Relaxed point defects in Bi2SO6 (C2/c)

Each is one defect in a periodic cell, named by the atoms that it adds and removes. Nearby atoms may have rearranged, and its site needn't be the most stable one. Unless it was free, the lattice is the bulk crystal's, which may come from another functional.

S in place of one O atom (Bi20O59S11, charge +5, atomic moments summing to 0.8 μB), loosely relaxed in r2SCAN:
90
Lattice="-7.113 6.3447 -0.0124 -4.7533 -6.3447 -7.8554 -2.3596 -8.4596 7.843" pbc="T T T"
O -5.103 -5.29 -7.049
O -8.626 -1.988 -6.891
O -6.54 -3.637 -6.1
S -5.331 -4.495 -5.824
O -11.245 -1.504 -5.716
O -9.151 -4.184 -4.945
O -5.612 -9.408 -4.672
Bi -8.145 -6.385 -4.668
O -5.637 -5.382 -4.698
Bi -7.982 -2.396 -4.704
O -8.747 0.402 -4.557
Bi -10.896 -4.331 -3.369
Bi -3.77 -1.948 -3.318
O -6.247 -3.174 -3.196
O -6.639 -7.377 -3.067
S -8.9 0.54 -3.07
O -6.164 1.199 -3.139
Bi -4.29 -6.986 -3.021
O -9.856 -6.417 -2.986
O -9.857 -2.283 -3.009
O -7.799 -0.435 -2.357
O -7.715 -4.799 -2.225
O -7.744 -9.252 -2.115
O -7.741 3.635 -2.142
S -6.47 -4.032 -1.999
S -6.378 0.382 -1.978
S -6.521 -12.49 -1.94
S -6.702 -8.272 -1.873
O -5.333 -8.864 -1.765
O -5.286 -4.896 -1.782
O -5.42 -0.671 -1.766
O -12.471 -7.01 -1.631
O -10.381 -8.547 -1.02
O -10.46 -4.313 -1.043
O -10.47 -0.34 -1.025
O -3.253 -2.22 -0.91
O -6.801 -11.629 -0.773
Bi -9.306 -6.257 -0.797
O -6.647 -3.14 -0.836
O -6.728 1.106 -0.787
O -6.939 -7.458 -0.687
Bi -9.288 -10.565 -0.631
Bi -9.351 -2.282 -0.63
Bi -2.163 0.048 -0.597
Bi -2.233 -4.073 -0.364
Bi -12.055 -8.477 0.42
Bi -5.037 -10.573 0.636
Bi -4.895 2.129 0.629
Bi -4.907 -6.467 0.739
O -7.207 -5.265 0.715
Bi -4.975 -2.086 0.661
O -7.525 -1.034 0.696
O -7.595 3.176 0.778
O -7.509 -9.583 0.859
O -10.943 -6.129 0.923
O -3.901 0.118 0.887
O -3.884 -4.085 1.042
O -10.937 -2.101 0.983
O -8.915 0.698 1.623
O -8.808 -7.759 1.722
O -8.924 -3.926 1.703
O -1.805 -1.413 1.703
S -7.524 -4.456 1.884
S -7.757 -0.197 1.89
S -7.655 -8.633 1.977
S -7.74 4.091 1.959
O -6.543 -3.416 2.141
O -6.393 -7.892 2.182
O -6.533 0.571 2.207
O -6.504 -12.133 2.31
Bi -10.043 -5.782 2.865
O -4.427 -10.449 2.957
O -4.348 -6.249 2.973
O -4.406 -2.04 2.994
O -8.082 -1.068 3.042
O -7.618 -5.329 3.085
O -7.883 -9.435 3.221
Bi -3.343 -8.369 3.341
Bi -3.337 -4.204 3.321
Bi -6.135 -2.104 4.519
Bi -6.011 -6.269 4.62
O -8.634 -3.245 4.661
O -8.541 1.049 4.744
O -5.099 -8.552 4.9
O -5.073 -4.269 4.854
O -2.975 -6.938 5.59
S -8.855 -4.062 5.874
O -7.674 -4.906 6.127
O -5.549 -6.416 6.942
O -8.999 -3.151 7.055

S in place of one O atom (Bi20O59S11, charge -1, atomic moments summing to 0.8 μB), loosely relaxed in r2SCAN:
90
Lattice="-7.113 6.3447 -0.0124 -4.7533 -6.3447 -7.8554 -2.3596 -8.4596 7.843" pbc="T T T"
O -4.984 -5.311 -7.002
O -8.675 -2.064 -7.018
O -6.522 -3.668 -6.191
S -5.306 -4.429 -5.861
O -11.206 -1.5 -5.601
O -9.189 -4.14 -4.987
O -9.179 0.155 -4.972
O -5.549 -5.266 -4.666
O -12.676 -3.161 -4.687
Bi -8.207 -2.118 -4.653
Bi -8.169 -6.38 -4.627
Bi -10.829 -4.222 -3.283
O -6.629 -3.122 -3.296
Bi -10.822 0.084 -3.268
Bi -3.714 -2.148 -3.212
O -6.205 1.064 -3.162
O -6.235 -7.306 -3.117
O -9.647 2.004 -3.071
O -9.873 -6.512 -3.023
O -9.795 -2.239 -2.999
O -8.098 -4.806 -2.373
O -7.765 -0.549 -2.328
O -7.696 3.579 -2.271
O -7.681 -8.99 -2.214
S -6.903 -3.941 -2.087
S -6.474 -12.492 -1.957
S -6.476 -8.186 -1.952
S -6.527 0.182 -2.017
O -5.384 -0.716 -1.753
O -5.287 -9.02 -1.696
O -12.446 -7.035 -1.685
S -4.837 -4.455 -1.463
O -10.346 -8.562 -1.004
O -10.468 -4.427 -0.979
O -7.209 -3.054 -0.944
O -3.087 -2.092 -0.909
O -10.287 -0.147 -0.896
O -6.721 -11.634 -0.778
O -6.705 -7.326 -0.767
O -6.744 1.024 -0.823
Bi -9.337 -10.565 -0.686
Bi -9.368 -6.368 -0.71
Bi -2.198 -4.232 -0.636
Bi -9.399 -2.134 -0.646
Bi -2.15 0.008 -0.64
Bi -12.068 -8.479 0.615
Bi -4.873 -2.198 0.617
Bi -4.944 2.07 0.6
Bi -4.974 -10.633 0.669
Bi -4.933 -6.387 0.707
O -7.465 -5.299 0.736
O -7.564 -1.093 0.747
O -7.397 -9.531 0.771
O -7.402 3.157 0.825
O -11.032 -6.285 0.911
O -3.887 0.043 0.934
O -3.961 -8.401 1.036
O -3.704 -4.017 1.148
O -8.885 -7.892 1.654
O -8.917 -3.663 1.705
O -1.723 -1.476 1.724
O -8.903 0.626 1.741
S -7.682 -4.443 1.917
S -7.729 -0.245 1.941
S -7.681 -8.691 1.954
S -7.655 4.031 1.984
O -6.498 -3.588 2.128
O -6.508 -7.841 2.249
O -6.501 0.533 2.182
O -6.507 -12.017 2.26
O -4.421 -2.012 2.932
O -4.41 -10.503 3.009
O -4.379 -6.223 3.02
O -7.932 -9.562 3.115
O -7.846 -5.291 3.115
O -7.972 -1.109 3.116
Bi -10.424 -6.379 3.211
Bi -3.297 -4.259 3.314
Bi -10.484 -2.179 3.277
Bi -6.13 -2.13 4.537
Bi -6.091 -6.318 4.583
O -8.648 -3.161 4.687
O -8.5 1.061 4.738
O -5.046 -8.6 4.908
O -5.085 -4.311 4.898
O -2.947 -6.899 5.591
S -8.892 -4.035 5.855
O -7.679 -4.824 6.13
O -5.599 -6.439 6.866
O -9.175 -3.18 7.028

S in place of one O atom (Bi20O59S11, charge -3, atomic moments summing to 0.8 μB), loosely relaxed in r2SCAN:
90
Lattice="-7.113 6.3447 -0.0124 -4.7533 -6.3447 -7.8554 -2.3596 -8.4596 7.843" pbc="T T T"
O -4.924 -5.274 -7.01
O -8.631 -2.068 -7.02
O -6.499 -3.649 -6.232
S -5.31 -4.429 -5.856
O -11.212 -1.49 -5.607
O -9.247 -4.06 -5.031
O -9.134 0.205 -5.044
O -5.575 -9.481 -4.666
Bi -8.215 -6.451 -4.653
O -5.613 -5.307 -4.716
Bi -8.213 -2.096 -4.58
Bi -10.781 -4.208 -3.283
O -6.744 -3.263 -3.336
Bi -3.714 -6.186 -3.163
Bi -3.674 -2.142 -3.175
O -6.221 1.049 -3.177
O -6.297 -7.318 -3.124
O -9.564 2.009 -3.098
O -10.012 -6.562 -3.002
O -9.818 -2.214 -2.94
O -8.518 -4.726 -2.544
O -7.726 -0.612 -2.329
O -7.677 3.54 -2.256
O -7.669 -9.026 -2.157
S -7.098 -4.202 -2.187
S -6.518 0.169 -2.026
S -6.448 -12.478 -1.95
S -6.494 -8.172 -1.936
O -5.345 -0.697 -1.766
O -5.281 -8.964 -1.675
O -12.467 -7.06 -1.641
S -4.686 -4.313 -1.429
O -10.306 -8.553 -0.992
O -7.333 -3.283 -1.008
O -10.533 -4.387 -0.929
O -3.026 -2.001 -0.913
O -10.224 -0.146 -0.905
O -6.697 -11.6 -0.785
O -6.732 -7.288 -0.774
Bi -9.423 -6.358 -0.753
O -6.753 1.004 -0.841
Bi -9.299 -10.58 -0.659
Bi -2.209 -4.242 -0.651
Bi -9.338 -2.179 -0.669
Bi -2.13 0.057 -0.601
Bi -4.897 -2.296 0.46
Bi -12.051 -8.477 0.636
Bi -4.925 2.141 0.617
Bi -4.985 -10.586 0.692
Bi -4.862 -6.327 0.691
O -7.475 -1.148 0.723
O -7.418 -9.528 0.776
O -7.415 -5.368 0.803
O -7.447 3.18 0.835
O -11.068 -6.282 0.883
O -3.965 -8.39 1.02
O -3.767 0.265 0.969
O -3.695 -4.06 1.19
O -8.865 -7.841 1.63
O -8.882 -3.69 1.684
O -1.734 -1.437 1.748
O -8.861 0.553 1.696
S -7.645 -4.457 1.93
S -7.671 -0.287 1.908
S -7.713 -8.698 1.965
S -7.67 4.053 1.995
O -6.466 -3.592 2.117
O -6.463 0.519 2.148
O -6.524 -12.026 2.34
O -6.516 -7.912 2.31
O -4.403 -6.209 2.992
O -11.475 -4.15 2.997
O -8.052 -9.583 3.092
O -7.906 -1.148 3.088
Bi -10.391 -6.364 3.169
O -7.816 -5.248 3.166
O -4.357 -2.141 3.187
Bi -3.389 -8.483 3.268
Bi -3.293 -4.208 3.359
Bi -6.07 -6.347 4.575
Bi -6.142 -2.204 4.564
O -8.744 -3.132 4.683
O -8.429 1.048 4.746
O -4.999 -8.556 4.911
O -5.052 -4.359 4.919
O -2.943 -6.845 5.585
S -8.92 -4.016 5.853
O -7.662 -4.741 6.096
O -5.57 -6.384 6.839
O -9.216 -3.178 7.031
